Relaxed structures: Fm-3m ScSb(100) on R32 Ni3Se2(10-11)

1 cell of ScSb(100) on 1 of Ni3Se2(10-11), with [01-1] along [1-10-1]; the film is strained by +1.5% and +0.3% in the plane and −0.1% along its normal. The learned potential PET-MAD placed the film on the substrate, for up to three pairs of terminations. DFT then relaxed up to 6 Å on each side of the interface, with the rest of the substrate held and the rest of the film rigid, and the same atoms of each slab alone.

The interface (9 Ni, 4 Sb, 4 Sc and 6 Se atoms), relaxed in r2SCAN+rVV10:
23
Lattice="4.1899 0 0 -0.0483 4.1897 0 0 0 35.84" pbc="T T F"
Se 0.953 0.864 6.944
Ni 0.007 2.937 7.253
Ni 3.053 0.894 8.09
Se 2.983 3.002 9.209
Ni 0.927 4.16 9.184
Se 1.015 1.037 11.234
Ni 4.098 3.101 11.262
Ni 3.093 0.988 12.304
Ni 0.944 4.155 13.338
Se 3.028 3.071 13.369
Se 1.029 1.06 15.403
Ni 4.129 3.142 15.443
Ni 3.103 1.029 16.472
Se 3 3.119 17.474
Ni 0.979 0.038 17.594
Sb 1.048 1.175 19.924
Sc 3.13 3.313 20.111
Sc 1.038 1.05 22.883
Sb 3.108 3.144 22.988
Sb 1.037 1.034 25.824
Sc 3.109 3.129 25.91
Sc 1.035 1.039 28.645
Sb 3.108 3.131 28.929

The strained slab of Fm-3m ScSb(100) alone (4 Sb and 4 Sc atoms), relaxed in r2SCAN+rVV10:
8
Lattice="4.1899 0 0 -0.0483 4.1897 0 0 0 22.4" pbc="T T F"
Sb 1.032 1.05 6.687
Sc 3.103 3.145 6.949
Sc 1.033 1.047 9.675
Sb 3.103 3.142 9.792
Sb 1.033 1.044 12.627
Sc 3.106 3.138 12.713
Sc 1.031 1.049 15.448
Sb 3.105 3.14 15.732
